Relaxed structures: amorphous Si65Mg28B7 oxide

A learned potential made each cell by melting and quenching, and DFT then relaxed it at 0 K.

A cell of the glass, with its volume free (B2Mg11O64Si25), relaxed in r2SCAN+rVV10:
102
Lattice="11.1246 0 0 0 11.1246 0 0 0 11.1246" pbc="T T T"
O 4.003 0.102 0.067
O 4.071 4.046 0.15
O 1.506 4.06 0.223
Si 10.972 7.332 0.236
Si 5.4 10.504 0.233
Mg 7.752 1.383 0.344
O 8.946 10.826 0.449
O 1.47 0.409 0.753
Si 4.231 5.566 0.762
O 5.82 5.739 0.887
O 10.177 3.819 0.955
Si 7.397 5.502 1.039
Mg 2.434 7.418 1.519
O 5.957 10.879 1.69
O 7.955 6.808 1.83
O 0.322 7.148 1.77
O 2.334 9.258 1.817
O 8.746 1.869 1.93
O 7.811 4.271 2.009
Si 1.575 10.597 2.145
Si 9.178 3.393 2.188
O 3.526 5.905 2.182
Mg 9.484 0.126 2.295
O 2.853 2.974 2.741
O 0.081 10.589 2.778
O 6.356 8.65 2.896
Si 6.301 10.218 3.127
Si 7.483 7.51 3.242
O 2.409 0.332 3.263
O 7.839 10.739 3.429
Mg 3.337 4.601 3.527
Mg 10.383 7.025 3.542
O 9.83 3.612 3.653
Si 2.483 1.88 3.795
O 8.827 8.064 3.869
O 6.582 6.519 4.17
O 5.292 10.732 4.243
B 8.362 0.073 4.639
Mg 0.269 0.342 4.626
O 9.462 0.841 4.563
O 1.108 2.139 4.618
O 4.977 4.508 4.636
O 1.887 5.173 4.782
O 3.78 1.703 4.859
Mg 0.281 4.014 4.942
O 3.901 6.844 4.986
Si 5.338 6.019 5.056
Mg 9.058 2.722 5.246
O 10.235 5.897 5.183
Si 4.355 0.258 5.4
Si 2.479 6.387 5.66
O 1.487 7.672 5.681
O 7.648 10.979 5.776
O 7.233 2.523 5.935
Mg 5.03 3.033 5.886
O 0.336 10.11 5.892
O 3.364 10.4 6.096
O 5.355 0.953 6.543
Si 0.514 8.703 6.508
Si 6.977 1.087 6.595
O 10.413 3.225 6.607
O 5.691 6.18 6.625
Si 9.789 6.414 6.651
O 10.259 7.953 6.888
O 3.724 3.655 7.124
O 8.22 6.318 7.111
O 2.678 5.89 7.247
B 3.09 4.588 7.741
O 10.6 5.52 7.766
Si 6.768 6.158 7.808
Mg 3.228 9.763 7.815
Si 10.217 3.952 8.043
O 1.341 8.836 7.987
O 7.446 0.839 8.121
O 5.741 9.859 8.413
O 8.702 3.758 8.53
O 6.465 4.805 8.649
O 3.869 8.18 8.729
O 6.444 7.355 8.876
Si 7.011 10.702 8.999
O 2.697 4.59 9.105
Mg 2.65 6.714 9.213
Si 5.354 8.457 9.254
O 8.209 9.679 9.328
O 11.032 3.55 9.422
Si 0.98 9.433 9.469
O 2.193 10.559 9.525
Si 7.567 4.097 9.641
O 10.715 10.173 9.664
O 2.674 2.036 10.065
O 6.476 0.192 10.419
Si 2.766 3.614 10.447
O 1.083 8.111 10.448
O 7.147 2.839 10.47
Si 9.356 9.743 10.482
O 10.896 5.905 10.621
Si 2.554 0.567 10.714
O 8.045 5.307 10.682
O 5.426 8.966 10.829
Si 11.109 4.306 10.873
O 3.425 6.637 10.973
O 9.683 8.276 11.108

A cell of the glass, with its volume free (B4Mg10O64Si24), relaxed in r2SCAN+rVV10:
102
Lattice="10.9237 0 0 0 10.9237 0 0 0 10.9237" pbc="T T T"
Mg 5.582 4.203 0.014
O 8.494 1.572 0.33
Mg 8.608 5.815 0.325
O 7.152 7.799 0.38
O 0.685 9.094 0.775
Si 10.763 3.881 1.144
O 3.485 2.017 1.292
O 1.417 4.018 1.304
B 2.064 9.279 1.268
O 7.544 10.304 1.292
O 9.358 8.307 1.432
Si 7.819 8.73 1.518
Mg 1.215 6.041 1.603
O 2.428 7.795 1.583
Si 8.534 0.635 1.685
Mg 3.374 4.028 1.721
O 10.193 5.352 1.671
O 5.453 3.941 1.953
O 7.56 5.115 1.975
Si 10.533 9.294 1.985
O 9.965 10.83 1.984
O 10.229 2.738 2.194
O 2.227 10.139 2.318
B 6.647 4.257 2.501
O 4.938 7.469 2.51
Mg 2.593 1.036 2.793
Si 3.36 7.26 2.797
O 2.919 5.676 2.92
O 7.353 8.275 2.987
O 7.998 1.292 3.087
B 0.1 2.705 3.366
Mg 8.964 4.93 3.352
O 0.069 8.754 3.422
Si 5.834 8.382 3.501
O 5.376 9.933 3.45
O 1.151 1.982 3.589
O 7.141 3.646 3.728
O 2.931 7.905 4.205
Si 7.202 2.097 4.276
O 10.518 3.707 4.261
Mg 1.85 9.559 4.264
O 3.296 0.247 4.5
O 5.737 1.427 4.466
Si 4.87 0.041 4.632
O 0.635 6.03 4.917
O 8.825 6.109 4.925
Mg 2.579 6.08 4.973
Mg 10.446 7.697 5.034
O 5.799 7.819 5.007
Si 0.278 4.561 5.489
O 7.955 2.185 5.759
O 0.629 9.121 5.945
O 1.721 4.014 6.03
O 5.338 10.248 6.026
Si 5.886 8.748 6.323
Si 8.955 5.747 6.487
O 3.405 6.187 6.624
O 10.083 4.565 6.665
O 7.446 8.833 6.759
O 9.679 7.112 7.053
Si 7.756 1.834 7.364
O 3.689 2.809 7.382
O 7.681 5.334 7.384
O 2.767 8.775 7.4
Si 1.226 9.21 7.416
O 8.109 0.285 7.525
Si 2.191 3.442 7.491
O 5.079 8.067 7.511
Si 3.61 7.389 7.601
O 6.192 2.102 7.677
O 1.112 2.283 7.809
Si 7.947 9.713 8.026
O 1.128 10.624 8.167
Si 5.002 2.971 8.294
O 5.436 4.528 8.437
O 0.621 8.085 8.519
O 8.606 2.518 8.606
Si 9.939 7.662 8.587
O 9.348 9.179 8.571
O 2.207 4.485 8.71
Si 6.819 5.371 8.751
Si 1.076 1.11 8.922
O 3.252 6.916 9.137
O 6.402 6.876 9.118
O 6.884 9.532 9.23
O 9.44 6.715 9.717
O 10.615 1.196 9.75
O 2.361 1.332 9.881
O 4.738 2.533 9.881
Si 2.676 5.527 9.864
Si 9.384 2.218 10.028
Si 6.304 8.221 9.974
O 7.313 4.714 10.135
Mg 1.671 8.017 10.193
O 4.854 8.639 10.514
O 10.029 3.6 10.631
O 1.394 6.159 10.603
O 4.587 0.089 10.678
Si 3.732 1.483 10.726
B 4.099 9.746 10.699
O 3.774 4.942 10.888
O 2.755 9.544 10.89

A cell of the glass, with its volume free (B2Mg11O64Si25), relaxed in r2SCAN+rVV10:
102
Lattice="11.1727 0 0 0 11.1727 0 0 0 11.1727" pbc="T T T"
O 1.697 4.746 0.13
Si 5.606 9.466 0.076
Si 4.897 6.632 0.366
O 8.403 6.26 0.62
O 0.435 2.496 0.685
Si 10.026 6.347 0.797
Mg 0.335 8.484 0.846
O 4.718 10.585 0.814
O 6.877 9.063 0.997
O 3.548 6.107 1.072
Si 4.122 0.869 1.22
O 2.51 0.674 1.496
O 10.457 4.899 1.455
Si 2.505 4.965 1.479
O 9.402 0.078 1.613
O 5.928 6.523 1.571
Si 7.467 6.416 1.93
O 10.39 7.401 1.974
O 2.925 3.62 2.214
Mg 1.315 2.148 2.337
B 7.201 8.982 2.328
O 4.848 1.306 2.598
O 1.492 5.823 2.639
O 1.594 8.594 2.556
O 7.834 7.794 2.767
Si 11.025 4.882 2.963
O 7.638 5.23 2.964
Mg 2.045 10.49 2.957
O 0.396 0.44 3.149
Si 10.046 11.043 3.109
O 6.929 9.902 3.242
O 0.404 3.472 3.423
Si 1.911 7.301 3.438
Mg 4.115 2.902 3.567
O 9.877 9.549 3.64
O 8.099 2.973 3.897
O 3.488 7.33 3.878
Mg 9.776 7.622 3.861
Mg 5.473 10.975 3.892
O 5.544 3.949 4.109
Si 7.08 4.221 4.087
O 10.148 5.627 4.067
O 9.058 0.58 4.269
O 3.479 10.741 4.34
O 2.595 2.043 4.772
O 1.068 7.075 4.842
Mg 8.199 9.784 4.867
Si 8.717 1.984 5.02
Mg 0.77 2.801 5.217
Si 3.352 0.757 5.439
O 5.505 6.524 5.427
Si 3.949 6.853 5.367
O 7.534 4.88 5.592
O 10.013 2.645 5.683
O 3.006 5.56 5.713
O 9.028 8.144 5.743
O 6.587 10.556 5.687
O 4.898 1.232 5.822
Mg 9.799 4.632 5.795
O 0.64 4.547 6.036
Si 1.42 5.906 6.003
O 7.529 1.783 6.105
Si 6.351 0.739 6.499
Si 6.495 5.793 6.493
O 3.527 7.925 6.543
O 2.563 0.242 6.778
Si 8.87 7.285 7.101
O 9.76 5.94 7.179
O 7.29 6.933 7.277
O 1.343 6.684 7.472
O 5.685 4.979 7.635
Si 2.763 7.432 7.902
B 2.779 0.574 8.083
O 6.395 0.683 8.127
O 3.726 1.475 8.441
O 8.469 10.303 8.43
O 3.635 6.323 8.648
O 9.283 7.878 8.577
O 11.137 9.569 8.608
Mg 10.769 5.951 8.924
O 2.42 8.635 8.88
Si 4.782 5.233 8.954
O 2.016 0.021 9.08
Si 9.61 9.358 9.128
Si 7.202 10.978 9.228
O 4.15 3.836 9.362
Si 1.359 9.732 9.402
O 10.993 4.175 9.602
Si 3.549 2.427 9.756
O 6.114 9.895 9.779
O 1.946 2.523 9.943
O 10.489 0.651 10.325
O 5.501 5.786 10.293
O 7.836 0.482 10.576
Si 0.776 3.529 10.673
O 10.866 6.893 10.707
O 9.453 9.526 10.752
Mg 1.106 0.799 10.982
O 1.23 9.809 10.993
O 4.277 1.839 11.081
O 4.662 8.16 11.09
Si 9.324 0.014 11.155

A cell of the glass, with its volume free (B2Mg10O61Si24), relaxed in r2SCAN+rVV10:
97
Lattice="10.6951 0 0 0 10.6951 0 0 0 10.6951" pbc="T T T"
Mg 3.642 4.252 0.183
Mg 3.176 7.76 0.18
O 2.939 2.32 0.314
O 0.427 3.628 0.422
O 0.38 6.977 0.396
O 7.899 6.97 0.441
O 9.319 1.175 0.565
O 2.483 5.822 0.563
O 5.214 7.015 0.628
O 0.098 9.646 0.61
Mg 6.958 3.324 0.884
Mg 9.397 8.353 1.024
B 1.261 6.092 1.092
O 5.25 4.493 1.324
O 8.342 4.558 1.485
O 8.178 9.711 1.645
O 5.204 9.982 1.562
Si 8.471 0.545 1.84
Si 8.089 6.05 1.88
O 7.024 1.395 1.954
Si 2.911 1.877 1.957
Si 0.663 3.844 2.002
Si 5.295 5.962 1.98
O 2.543 8.24 2.025
O 4.529 1.785 2.146
O 2.025 0.623 2.208
O 0.722 5.456 2.183
Mg 1.195 9.653 2.271
Si 5.607 0.617 2.415
O 2.141 3.267 2.478
O 9.152 7.084 2.598
O 6.707 6.272 2.698
O 10.295 3.091 2.926
O 4.163 6.427 2.996
O 9.339 0.907 3.169
Si 3.173 7.657 3.406
B 10.221 1.885 3.601
O 10.589 9.056 3.622
O 5.694 0.043 3.903
Si 9.657 7.812 4.02
O 3.926 8.842 4.229
O 2.06 7.037 4.351
O 3.406 2.125 4.472
O 0.271 1.582 4.669
Mg 1.715 2.916 4.73
O 8.426 8.5 4.849
O 10.244 6.618 4.903
Si 4.922 9.832 5.005
Mg 9.925 10.566 5.115
O 1.304 4.633 5.267
Si 1.067 6.176 5.308
O 6.012 2.155 5.438
O 8.208 0.518 5.709
Si 4.42 1.922 5.653
O 6.022 9.028 5.865
O 4.229 0.237 6.053
Si 7.458 8.385 6.135
Si 7.213 1.526 6.388
O 7.301 6.819 6.476
O 3.98 2.982 6.843
O 1.287 6.857 6.785
O 10.611 9.684 6.759
O 8.004 2.793 7.059
O 5.787 4.813 7.127
O 3.577 8.321 7.205
O 8.1 9.028 7.53
O 3.374 5.626 7.627
Si 2.675 7.093 7.573
O 6.39 0.877 7.655
Si 4.334 4.339 7.687
Si 6.904 5.83 7.67
Si 9.705 9.242 7.941
Mg 3.748 10.049 7.959
O 8.182 5.06 8.269
Si 8.212 3.442 8.515
O 3.431 1.099 8.725
O 1.689 3.181 8.913
O 6.277 6.653 8.938
O 10.097 7.928 8.855
Mg 7.343 10.505 8.938
Mg 5.369 2.027 8.955
O 9.72 3.061 8.989
O 0.263 5.375 9.065
O 2.041 7.397 9.126
O 9.39 10.386 9.15
O 4.47 3.819 9.205
Si 0.504 6.91 9.428
Si 0.321 3.827 9.509
Si 2.293 1.802 9.569
O 7.133 2.989 9.629
O 0.979 0.889 9.826
O 3.973 9.325 9.959
O 6.544 8.952 10.101
O 5.899 0.621 10.158
Si 6.512 7.348 10.346
Si 10.35 0.216 10.423
Si 5.279 9.944 10.648

A cell of the glass, with its volume free (B4Mg10O64Si24), relaxed in r2SCAN+rVV10:
102
Lattice="11.078 0 0 0 11.078 0 0 0 11.078" pbc="T T T"
Mg 9.296 2.038 0.062
O 7.784 3.315 0.264
O 7.817 5.915 0.442
O 1.439 6.916 0.475
Mg 9.806 10.039 0.461
Mg 2.046 0.198 0.639
O 3.861 2.965 0.728
O 3.984 6.791 0.727
O 2.377 9.438 0.739
O 5.97 7.97 0.837
Si 6.906 9.31 0.949
Mg 9.511 7.234 1.002
O 10.878 8.692 1.238
Mg 6.549 4.494 1.347
Si 1.348 8.347 1.315
B 4.751 7.666 1.415
O 8.366 8.924 1.412
O 1.391 3.607 1.51
Mg 10.766 4.329 1.571
O 6.16 10.588 1.564
O 9.762 2.577 1.938
Si 2.756 3.027 1.925
O 2.662 1.364 2.236
O 10.232 6.043 2.435
O 4.47 8.189 2.631
O 7.719 1.143 2.904
O 1.822 8.091 2.88
Si 6.407 0.234 3.002
O 7.617 3.776 3.015
Si 8.64 2.485 3.086
O 3.508 3.718 3.163
O 5.088 1.12 3.305
O 5.745 5.127 3.307
Si 3.523 0.792 3.544
Si 3.181 8.698 3.491
O 3.204 10.315 3.547
O 7.963 6.075 3.682
B 7.175 4.921 3.878
Si 9.577 6.122 3.912
Si 4.425 4.587 4.138
O 6.517 10.102 4.062
O 9.324 2.377 4.552
O 3.058 1.605 4.837
O 10.143 4.843 4.767
O 3.45 5.712 4.785
O 9.845 7.456 4.814
O 3.356 8.28 5.037
O 0.753 2.84 5.309
O 7.2 4.591 5.301
Si 10.278 3.354 5.439
O 4.978 3.698 5.377
O 8.645 9.768 5.505
Si 7.034 9.782 5.555
Si 1.849 1.816 5.881
Si 3.345 6.9 5.87
B 6.145 4.028 6.019
Si 9.677 8.589 5.951
O 1.305 0.329 6.109
O 6.587 8.325 6.126
O 0.043 9.252 6.197
O 6.349 10.926 6.497
O 2.077 6.86 6.884
O 4.617 6.86 6.866
O 9.789 3.385 6.957
Si 0.9 10.237 7.121
Mg 8.371 4.734 7.157
O 2.4 2.342 7.318
O 6.386 3.938 7.317
O 9.181 8.096 7.418
Si 5.765 7.838 7.453
O 2.167 9.389 7.709
O 10.053 5.77 7.995
Si 5.638 10.81 7.955
O 4.277 0.598 8.093
Si 1.915 7.842 8.189
O 5.272 9.233 8.162
O 0.134 10.936 8.383
O 6.488 6.889 8.539
Si 3.24 1.738 8.56
Si 9.981 7.251 8.593
Mg 10.368 4.016 8.801
O 0.426 7.812 8.772
Mg 6.174 4.92 8.891
O 6.736 0.326 9.01
O 8.092 4.637 9.132
O 4.05 2.959 9.22
O 2.944 7.402 9.371
Si 0.43 0.902 9.594
O 10.644 2.237 9.551
O 2.13 1.135 9.661
O 9.254 7.58 10.008
B 7.47 10.813 9.994
Mg 7.306 7.406 10.207
O 2.804 4.978 10.34
O 7.014 9.527 10.38
Si 4.026 3.922 10.522
O 8.526 0.252 10.655
Si 8.463 4.64 10.696
O 5.423 4.687 10.659
Si 2.779 6.55 10.748
O 10.08 4.576 10.812
O 0.184 0.256 11.068
